Relaxed surfaces of Sr5Al5Si (P-6m2)

Miller indices refer to the conventional cell with roughly a = 5.8 Å, c = 10.7 Å. A slab's termination, or an adsorbate's site, needn't be the most stable one. Unless it was free, the lattice is the bulk crystal's, which may come from another functional.

A (0001) slab (5 Al, 1 Si and 5 Sr atoms), relaxed in r2SCAN with the first 6 atoms held:
11
Lattice="5.7532 0 0 -2.8766 4.9824 0 0 0 24.0732" pbc="T T F"
Al 1.487 0.859 11.015
Al 4.266 0.859 11.015
Al 2.877 3.265 11.015
Sr 0 3.322 12.947
Al 0 0 13.08
Sr 2.877 1.661 14.33
Sr 2.877 1.661 7.866
Al 0 0 8.818
Sr 0 3.322 9.309
Si 0 3.322 15.954
Sr 0 0 16.487

A (10-10) slab (15 Al, 3 Si and 15 Sr atoms), relaxed in r2SCAN with the first 11 atoms held:
33
Lattice="5.7532 0 0 0 10.7167 0 0 0 28.7426" pbc="T T F"
Sr 2.877 2.043 12.682
Sr 2.877 8.673 12.682
Al 1.487 5.358 13.485
Al 4.266 5.358 13.485
Sr 0 0 14.343
Al 0 3.293 14.343
Al 0 7.424 14.343
Si 2.877 0 16.004
Sr 2.877 3.426 16.004
Sr 2.877 7.291 16.004
Al 0 5.358 16.06
Sr 0 2.353 7.504
Sr 0 8.364 7.504
Al 1.365 5.358 8.588
Al 4.389 5.358 8.588
Al 2.877 3.263 9.167
Al 2.877 7.453 9.167
Sr 2.877 0 9.491
Sr 0 3.356 10.995
Al 2.877 5.358 11.023
Sr 0 7.361 10.995
Si 0 0 11.12
Sr 0 1.959 17.671
Sr 0 8.757 17.671
Al 1.381 5.358 18.553
Al 4.372 5.358 18.553
Al 2.877 3.288 19.337
Al 2.877 7.429 19.337
Sr 2.877 0 19.374
Si 0 0 20.273
Al 2.877 5.358 20.977
Sr 0 3.099 21.18
Sr 0 7.618 21.18

A (10-11) slab (15 Al, 3 Si and 15 Sr atoms), relaxed in r2SCAN with the first 15 atoms held:
33
Lattice="5.7532 0 0 2.8766 11.8183 0 0 0 29.6602" pbc="T T F"
Al 2.877 2.035 12.161
Sr 5.753 10.17 12.218
Sr 5.753 3.811 12.924
Sr 2.877 7.617 12.862
Al 1.487 1.02 14.343
Al 4.266 1.02 14.343
Al 2.877 10.603 14.251
Si 5.753 6.917 14.368
Sr 2.877 4.364 15.013
Sr 5.753 10.024 15.813
Al 5.753 2.531 15.992
Sr 2.877 8.07 16.736
Al 2.877 11.752 16.678
Sr 2.877 1.71 17.442
Sr 5.753 5.517 17.38
Sr 5.749 0.658 7.875
Sr 5.743 9.649 8.46
Al 2.874 0.93 9.536
Al 1.365 3.074 9.919
Al 4.385 3.073 9.919
Si 2.865 9.199 9.934
Sr 5.759 6.325 10.376
Sr 5.752 0.309 11.338
Al 2.877 4.651 11.394
Si 2.876 4.763 18.449
Al 5.754 8.493 18.718
Al 4.277 10.733 18.958
Al 7.229 10.734 18.959
Sr 5.753 2.582 19.625
Sr 2.877 7.389 20.34
Al 2.877 0.495 20.666
Al 5.752 9.615 21.092
Sr 2.876 11.143 22.001

A (20-21) slab (25 Al, 5 Si and 25 Sr atoms), relaxed in r2SCAN with the first 25 atoms held:
55
Lattice="5.7532 0 0 2.8766 22.0049 0 0 0 29.5294" pbc="T T F"
Al 2.877 12.518 12.027
Sr 5.753 5.597 12.123
Sr 2.877 0.11 12.553
Si 5.753 8.934 12.899
Al 2.877 16.541 12.962
Sr 5.753 12.271 13.675
Sr 2.877 19.749 13.708
Al 1.487 3.157 14.085
Al 4.266 3.157 14.085
Sr 2.877 6.568 14.054
Al 2.877 14.141 14.167
Al 5.753 0.951 14.454
Sr 5.753 16.036 14.55
Sr 2.877 10.549 14.979
Si 5.753 19.373 15.326
Al 5.753 4.975 15.389
Sr 2.877 0.705 16.101
Sr 5.753 8.182 16.134
Al 4.266 13.596 16.511
Al 7.24 13.596 16.511
Sr 2.877 17.006 16.481
Al 5.753 2.574 16.594
Al 5.753 11.389 16.88
Sr 2.877 4.469 16.976
Sr 2.877 20.987 17.406
Sr 5.753 1.45 7.829
Sr 5.753 7.466 9.023
Sr 5.753 20.824 9.002
Al 1.36 4.252 9.293
Al 4.393 4.252 9.293
Al 2.877 2.073 9.402
Sr 5.753 11.963 10.122
Al 2.877 6.152 10.345
Si 2.877 20.695 10.524
Sr 5.753 1.849 11.28
Sr 2.877 9.272 11.405
Sr 5.753 17.984 11.584
Al 2.877 3.721 11.686
Al 4.389 14.706 11.782
Al 7.117 14.706 11.782
Si 2.877 7.696 17.344
Al 5.753 15.417 17.79
Sr 5.753 18.621 18.539
Sr 2.877 10.749 18.654
Sr 5.753 5.775 18.949
Al 5.753 13.042 18.926
Al 1.402 2.073 19.032
Al 4.351 2.073 19.032
Al 5.753 21.823 19.257
Si 2.877 18.363 19.439
Sr 2.877 15.164 19.644
Al 2.877 3.95 20.39
Sr 2.877 21.081 21.054
Al 2.877 1.394 21.348
Sr 5.753 3.069 21.933
